Relaxed surfaces of ThLiB4C4 (P4/mnc)

Miller indices refer to the conventional cell with roughly a = 5.3 Å, c = 7.3 Å. A slab's termination, or an adsorbate's site, needn't be the most stable one. Unless it was free, the lattice is the bulk crystal's, which may come from another functional.

A (001) slab with H added as an adsorbate (16 B, 16 C, 1 H, 4 Li and 4 Th atoms), relaxed in r2SCAN with the first 22 atoms held:
41
Lattice="7.5456 0 0 0 7.5456 0 0 0 22.9815" pbc="T T F"
Th 0 0 6.895
Li 3.773 0 7.138
C 5.635 0.704 8.251
C 3.113 1.871 8.344
B 4.617 1.972 8.331
B 2.929 5.574 8.331
C 4.433 5.674 8.344
C 1.911 6.841 8.251
B 1.939 0.843 8.374
C 0.67 1.851 8.415
B 6.684 1.939 8.411
B 1.938 2.911 8.383
B 5.608 4.634 8.383
B 0.862 5.606 8.411
C 6.876 5.694 8.415
B 5.607 6.703 8.374
C 5.659 3.132 8.54
C 1.887 4.413 8.54
Li 0 0 10.241
Th 3.773 0 10.241
Th 0 3.773 10.241
Li 3.773 3.773 10.241
C 5.649 0.676 11.909
B 4.608 1.867 12.011
B 5.678 4.649 11.976
C 6.86 5.668 12.033
C 1.866 6.914 11.966
B 1.821 0.881 12.116
B 6.685 1.832 12.077
C 0.648 1.927 12.11
C 3.078 1.93 12.133
C 5.644 3.106 12.053
B 2.892 5.735 12.113
C 4.425 5.668 12.057
B 0.823 5.753 12.147
B 5.699 6.717 12.067
B 1.816 2.967 12.181
C 1.84 4.502 12.304
Th 3.916 3.801 13.63
Li 7.249 3.871 13.56
H 5.817 3.872 14.902

A (001) slab with H added as an adsorbate (16 B, 16 C, 1 H, 4 Li and 4 Th atoms), relaxed in r2SCAN with the first 22 atoms held:
41
Lattice="7.5456 0 0 0 7.5456 0 0 0 22.9815" pbc="T T F"
Th 0 0 6.895
Li 3.773 0 7.138
C 5.635 0.704 8.251
C 3.113 1.871 8.344
B 4.617 1.972 8.331
B 2.929 5.574 8.331
C 4.433 5.674 8.344
C 1.911 6.841 8.251
B 1.939 0.843 8.374
C 0.67 1.851 8.415
B 6.684 1.939 8.411
B 1.938 2.911 8.383
B 5.608 4.634 8.383
B 0.862 5.606 8.411
C 6.876 5.694 8.415
B 5.607 6.703 8.374
C 5.659 3.132 8.54
C 1.887 4.413 8.54
Li 0 0 10.241
Th 3.773 0 10.241
Th 0 3.773 10.241
Li 3.773 3.773 10.241
C 5.665 0.657 11.92
C 1.881 6.887 11.919
B 1.841 0.85 12.07
B 4.633 1.845 12.058
B 6.71 1.807 12.129
C 0.673 1.895 12.095
C 3.102 1.91 12.059
B 1.847 2.929 12.091
B 5.698 4.615 12.096
C 4.444 5.634 12.058
C 6.873 5.649 12.096
B 0.836 5.737 12.128
B 2.913 5.699 12.055
B 5.705 6.694 12.07
C 5.691 3.071 12.231
C 1.855 4.473 12.226
Li 0.001 3.771 13.337
Th 3.766 3.772 13.678
H 3.727 3.771 15.84

A (001) slab (16 B, 16 C, 4 Li and 4 Th atoms), relaxed in r2SCAN with the first 22 atoms held:
40
Lattice="7.5456 0 0 0 7.5456 0 0 0 22.9815" pbc="T T F"
Th 0 0 6.895
Li 3.773 0 7.138
C 5.635 0.704 8.251
C 3.113 1.871 8.344
B 4.617 1.972 8.331
B 2.929 5.574 8.331
C 4.433 5.674 8.344
C 1.911 6.841 8.251
B 1.939 0.843 8.374
C 0.67 1.851 8.415
B 6.684 1.939 8.411
B 1.938 2.911 8.383
B 5.608 4.634 8.383
B 0.862 5.606 8.411
C 6.876 5.694 8.415
B 5.607 6.703 8.374
C 5.659 3.132 8.54
C 1.887 4.413 8.54
Li 0 0 10.241
Th 3.773 0 10.241
Th 0 3.773 10.241
Li 3.773 3.773 10.241
C 1.883 6.905 11.947
C 5.655 0.64 11.953
B 1.832 0.862 12.098
B 4.631 1.832 12.072
B 6.698 1.801 12.15
C 0.656 1.902 12.134
C 3.1 1.921 12.066
B 1.831 2.93 12.101
B 5.707 4.616 12.1
C 4.438 5.625 12.069
C 6.882 5.644 12.134
B 0.84 5.744 12.149
B 2.906 5.714 12.069
B 5.706 6.684 12.101
C 5.679 3.07 12.227
C 1.857 4.476 12.23
Li 7.544 3.773 13.339
Th 3.769 3.773 13.583

A (001) slab with CH3 added as an adsorbate (16 B, 17 C, 3 H, 4 Li and 4 Th atoms), relaxed in r2SCAN with the first 22 atoms held:
44
Lattice="7.5456 0 0 0 7.5456 0 0 0 22.9815" pbc="T T F"
Th 0 0 6.895
Li 3.773 0 7.138
C 5.635 0.704 8.251
C 3.113 1.871 8.344
B 4.617 1.972 8.331
B 2.929 5.574 8.331
C 4.433 5.674 8.344
C 1.911 6.841 8.251
B 1.939 0.843 8.374
C 0.67 1.851 8.415
B 6.684 1.939 8.411
B 1.938 2.911 8.383
B 5.608 4.634 8.383
B 0.862 5.606 8.411
C 6.876 5.694 8.415
B 5.607 6.703 8.374
C 5.659 3.132 8.54
C 1.887 4.413 8.54
Li 0 0 10.241
Th 3.773 0 10.241
Th 0 3.773 10.241
Li 3.773 3.773 10.241
C 5.668 0.656 11.922
C 1.88 6.889 11.923
B 1.842 0.851 12.074
B 4.634 1.844 12.062
B 6.712 1.806 12.132
C 0.674 1.897 12.099
C 3.103 1.908 12.066
B 1.85 2.93 12.099
B 5.698 4.615 12.1
C 4.445 5.637 12.065
C 6.874 5.648 12.1
B 0.836 5.739 12.133
B 2.914 5.702 12.062
B 5.705 6.694 12.073
C 5.692 3.071 12.235
C 1.856 4.474 12.234
Li 0.003 3.773 13.315
Th 3.773 3.774 13.694
C 3.76 3.792 16.2
H 3.574 2.804 16.643
H 4.708 4.142 16.633
H 2.987 4.458 16.61

A (001) slab with CH3 added as an adsorbate (16 B, 17 C, 3 H, 4 Li and 4 Th atoms), relaxed in r2SCAN with the first 22 atoms held:
44
Lattice="7.5456 0 0 0 7.5456 0 0 0 22.9815" pbc="T T F"
Th 0 0 6.895
Li 3.773 0 7.138
C 5.635 0.704 8.251
C 3.113 1.871 8.344
B 4.617 1.972 8.331
B 2.929 5.574 8.331
C 4.433 5.674 8.344
C 1.911 6.841 8.251
B 1.939 0.843 8.374
C 0.67 1.851 8.415
B 6.684 1.939 8.411
B 1.938 2.911 8.383
B 5.608 4.634 8.383
B 0.862 5.606 8.411
C 6.876 5.694 8.415
B 5.607 6.703 8.374
C 5.659 3.132 8.54
C 1.887 4.413 8.54
Li 0 0 10.241
Th 3.773 0 10.241
Th 0 3.773 10.241
Li 3.773 3.773 10.241
C 5.65 0.671 11.911
B 4.608 1.863 12.013
B 5.673 4.644 11.973
C 6.857 5.662 12.036
C 1.864 6.907 11.957
B 1.822 0.874 12.106
B 6.688 1.827 12.077
C 0.65 1.921 12.108
C 3.078 1.925 12.122
C 5.648 3.1 12.059
B 0.821 5.745 12.143
B 2.889 5.725 12.104
C 4.423 5.662 12.051
B 5.696 6.713 12.064
B 1.821 2.96 12.174
C 1.84 4.495 12.293
Li 7.237 3.858 13.511
Th 3.918 3.798 13.642
C 5.795 3.92 15.436
H 6.871 3.978 15.655
H 5.463 3.052 16.035
H 5.391 4.806 15.959
